Relaxed point defects in NdNi6Ge4 (P-6m2)

Each is one defect in a periodic cell, named by the atoms that it adds and removes. Nearby atoms may have rearranged, and its site needn't be the most stable one. Unless it was free, the lattice is the bulk crystal's, which may come from another functional.

One interstitial Mg atom (Ge24MgNd6Ni36), relaxed in r2SCAN with the lattice free:
67
Lattice="6.8638 0.0108 7.6725 -3.4513 5.8834 7.6981 -3.4768 -5.9058 7.7043" pbc="T T T"
Nd -0.015 0.069 3.802
Ge -0.17 -2.287 5.696
Ni 1.905 -1.356 5.689
Ni -2.201 -1.13 5.736
Ni 3.959 -0.313 5.709
Ge -1.989 1.171 5.74
Ni 0.004 2.474 5.732
Ge 1.978 1.149 5.814
Ni -1.432 -3.089 7.613
Ni 1.25 -3.096 7.582
Nd -0.038 -0.001 7.662
Ni -2.04 2.732 7.696
Ni 3.375 0.593 7.832
Ge -1.708 -4.675 9.387
Ni -3.601 -3.39 9.518
Ge -0.079 -2.316 9.55
Ni 2.083 -1.215 9.514
Ni 4.727 -1.182 9.541
Ni -0.069 2.484 9.541
Ni -2.199 -1.204 9.566
Ge -2.066 1.166 9.57
Ge 1.946 1.184 9.563
Ge 4.823 1.182 9.575
Ge -3.424 3.631 9.625
Ni -1.325 4.736 9.557
Mg -0.07 -5.322 11.272
Ni 2.212 2.715 11.297
Ni 1.334 -3.007 11.376
Ge 3.434 -1.867 11.445
Ni 4.833 2.735 11.412
Ni -1.428 -3.148 11.456
Ge -3.475 -1.957 11.479
Nd -0.051 0.061 11.473
Ni -3.516 0.436 11.488
Ni 3.43 0.495 11.526
Ni -4.822 2.748 11.492
Ni -2.175 2.719 11.495
Ge 0.023 3.81 11.529
Ge -0.063 -2.25 13.349
Ge 1.534 -4.283 13.407
Ni 3.555 -3.304 13.38
Ni -2.169 -1.262 13.397
Ni -4.66 -1.132 13.435
Ni 2.089 -1.14 13.356
Ge -2.179 1.061 13.421
Ge -4.932 1.16 13.438
Ge 1.936 1.269 13.4
Ni -0.333 2.363 13.442
Ge 3.788 3.539 13.369
Ni 1.593 3.649 13.423
Nd 3.236 5.827 15.236
Ni -1.396 -3.094 15.311
Ge 3.353 -1.856 15.32
Nd -0.002 0.021 15.282
Ni 3.402 0.506 15.305
Ge -0.001 3.981 15.293
Ni 1.26 -3.013 15.372
Ge -3.463 -1.919 15.367
Ni -3.528 0.498 15.385
Ni 2.158 2.701 15.557
Ge -1.891 1.277 17.103
Ge -0.08 -2.234 17.218
Ni 2.05 -1.195 17.277
Ni -2.216 -1.146 17.274
Ge 1.944 1.134 17.304
Ni 0.044 2.514 17.259
Nd -0.132 0.014 19.211
